Relaxed point defects in CsTe2Al2Sb3In2 (P-4m2)

Each is one defect in a periodic cell, named by the atoms that it adds and removes. Nearby atoms may have rearranged, and its site needn't be the most stable one. Unless it was free, the lattice is the bulk crystal's, which may come from another functional.

One Te vacancy (Al16Cs8In16Sb24Te15), relaxed in r2SCAN+rVV10:
79
Lattice="8.8771 8.8771 0 -8.8771 8.8771 0 0 17.7542 17.415" pbc="T T T"
Cs -2.176 2.278 0.025
Cs 2.177 2.278 0.025
Cs -2.224 6.667 0
Cs 2.225 6.667 0
Te 0 4.54 2.262
Te -4.544 8.86 2.317
Te 0 8.894 2.289
Te 4.544 8.86 2.317
Te 0 13.213 2.311
Te -4.406 13.295 2.307
Te 4.406 13.295 2.307
Al 0 19.691 3.334
Al 0 6.659 3.785
Al -4.459 15.502 3.811
Al 4.459 15.502 3.811
Al 0 10.998 3.869
Al -4.483 11.085 3.87
Al 4.483 11.085 3.87
Al 0 14.987 4.18
Sb -2.081 19.993 5.171
Sb 2.081 19.993 5.171
Sb -2.235 11.078 5.318
Sb 2.236 11.078 5.318
Sb -6.668 15.535 5.299
Sb 6.669 15.535 5.299
Sb -2.264 15.555 5.351
Sb 2.265 15.555 5.351
In -2.202 22.145 6.95
In 2.202 22.145 6.95
In -2.242 13.284 7.045
In 2.242 13.284 7.045
In -6.644 17.733 7.024
In 6.644 17.733 7.024
In -2.193 17.871 6.975
In 2.194 17.871 6.975
Sb 0 8.869 8.701
Sb 0 13.309 8.706
Sb -4.407 17.758 8.686
Sb 0 17.758 8.697
Sb 4.408 17.758 8.686
Sb -4.396 22.189 8.7
Sb 0 22.195 8.676
Sb 4.396 22.189 8.7
In 0 11.084 10.397
In -4.422 15.539 10.383
In 0 15.537 10.389
In 4.423 15.539 10.383
In -4.435 19.968 10.391
In 0 19.986 10.38
In 4.435 19.968 10.391
In 0 24.4 10.387
Sb -2.212 15.536 12.103
Sb 2.212 15.536 12.103
Sb -6.654 19.972 12.097
Sb -2.213 19.973 12.096
Sb 2.214 19.973 12.096
Sb 6.654 19.972 12.097
Sb -2.228 24.416 12.083
Sb 2.228 24.416 12.083
Al -2.217 17.758 13.582
Al 2.217 17.758 13.582
Al -6.658 22.19 13.579
Al -2.222 22.198 13.564
Al 2.222 22.198 13.564
Al 6.658 22.19 13.579
Al -2.223 26.627 13.573
Al 2.223 26.627 13.573
Te 0 17.76 15.126
Te -4.439 22.193 15.098
Te 0 22.214 15.076
Te 4.439 22.193 15.098
Te -4.448 26.631 15.099
Te 0 26.63 15.09
Te 4.448 26.631 15.099
Te 0 31.054 15.11
Cs -2.256 28.806 17.402
Cs 2.256 28.806 17.402
Cs -2.216 33.271 17.407
Cs 2.216 33.271 17.407
